Relaxed surfaces of H3P5O9 (P-1)

Miller indices refer to the conventional cell with roughly a = 5.8 Å, b = 13.7 Å, c = 14.4 Å, alpha = 82.2°, beta = 83.2°, gamma = 83.3°. A slab's termination, or an adsorbate's site, needn't be the most stable one. Unless it was free, the lattice is the bulk crystal's, which may come from another functional.

A (001) slab (12 H, 36 O and 20 P atoms), relaxed in r2SCAN with the first 27 atoms held:
68
Lattice="5.76 0 0 1.6037 13.5652 0 0 0 25.4442" pbc="T T F"
O 5.432 2.806 11.196
O 5.993 7.365 11.209
O 6.492 11.851 11.224
O 2.016 0.41 11.503
O 2.573 4.962 11.499
O 3.057 9.461 11.505
P 5.658 3.062 12.68
P 6.196 7.586 12.702
P 6.722 12.105 12.709
P 1.447 0.617 12.836
P 1.99 5.141 12.83
O 6.283 4.501 12.904
P 2.514 9.663 12.851
O 7.343 13.546 12.933
O 6.81 9.021 12.978
O 1.101 2.129 13.179
O 1.635 6.647 13.196
O 2.167 11.174 13.202
O 4.45 2.899 13.496
O 4.975 7.405 13.496
O 5.515 11.942 13.527
H 3.482 3.941 13.86
H 4.022 8.467 13.86
H 4.55 12.99 13.871
O 2.77 4.664 14.048
O 2.237 0.155 14.054
O 3.327 9.204 14.054
O 1.12 3.337 6.817
O 1.642 7.859 6.826
O 2.188 12.389 6.825
H 6.177 4.071 6.998
H 6.707 8.598 7.018
H 7.242 13.118 7.012
O 5.211 5.123 7.337
O 4.669 0.602 7.361
O 5.752 9.659 7.374
O 2.258 1.367 7.696
O 2.8 5.888 7.675
O 3.331 10.412 7.682
O 3.386 3.515 7.916
O 3.922 8.04 7.895
O 4.446 12.559 7.943
P 1.917 2.882 8.031
P 2.457 7.4 8.027
P 2.978 11.92 8.039
P 3.465 0.432 8.181
P 4.007 4.953 8.158
P 4.534 9.476 8.171
O 1.361 3.099 9.368
O 1.921 7.605 9.374
O 2.41 12.112 9.375
O 4.24 5.192 9.644
O 3.697 0.673 9.667
O 4.741 9.696 9.664
H 2.98 0.563 10.383
H 3.525 5.094 10.363
H 4.018 9.591 10.373
H 0.388 2.928 10.481
H 0.958 7.471 10.5
H 1.447 11.96 10.508
P 5.024 0.786 16.423
P 5.703 4.878 16.545
P 2.081 12.661 17.118
P 1.191 1.145 17.402
P 3.824 4.178 17.422
P 4.504 6.231 17.779
P 5.247 0.408 18.565
P 5.565 4.546 18.7

A (001) slab (12 H, 36 O and 20 P atoms), relaxed in r2SCAN with the first 8 atoms held:
68
Lattice="5.76 0 0 1.6037 13.5652 0 0 0 27.719" pbc="T T F"
P 5.085 0.753 12.757
P 5.628 4.984 12.836
P 2.161 12.631 13.434
P 3.886 4.128 13.849
P 1.178 1.119 13.87
P 4.507 6.181 14.285
P 5.195 0.262 14.883
P 5.738 4.494 14.962
H 1.031 3.419 7.041
O 5.992 2.861 7.223
H 2.019 12.074 7.212
H 1.423 7.79 7.437
O 6.968 11.588 7.514
O 2.258 4.551 7.718
O 6.347 7.334 7.714
O 3.283 13.269 7.656
O 2.784 8.822 8.018
P 5.77 2.683 8.741
P 1.411 0.122 9.034
P 6.82 11.661 9.05
O 4.41 2.332 9.147
P 1.954 4.684 9.145
O 1.12 1.658 9.267
P 6.283 7.197 9.251
P 2.515 9.183 9.412
O 0.523 3.992 9.467
O 1.602 13.065 9.532
O 5.476 11.39 9.56
O 1.65 6.143 9.682
O 2.179 10.709 9.689
H 3.538 3.41 9.826
O 4.96 6.888 9.795
O 1.121 8.509 9.9
H 4.614 12.573 9.951
O 4.032 13.39 10.136
O 2.949 4.158 10.181
H 4.121 8.063 10.276
O 3.544 8.874 10.498
O 3.124 9.937 17.221
H 2.547 10.748 17.443
O 2.115 1.089 17.538
O 2.636 5.422 17.583
H 2.054 6.239 17.768
O 5.546 10.302 17.819
H 1.525 1.836 17.893
O 1.708 11.924 17.924
O 4.489 8.103 18.03
O 5.017 12.668 18.037
O 5.065 5.746 18.187
O 1.192 7.422 18.159
O 4.541 1.254 18.251
P 4.153 9.628 18.307
O 3.944 3.589 18.452
P 6.145 11.614 18.468
P 3.11 0.562 18.574
O 0.654 2.915 18.572
P 3.653 5.125 18.685
P 5.608 7.15 18.669
P 5.054 2.564 18.978
O 3.884 9.99 19.701
O 2.806 0.695 20.001
O 6.08 11.478 20.005
O 3.385 5.543 20.063
O 5.459 7.223 20.205
H 5.245 11.022 20.282
O 4.832 2.385 20.496
H 4.649 6.737 20.507
H 4.032 1.827 20.678
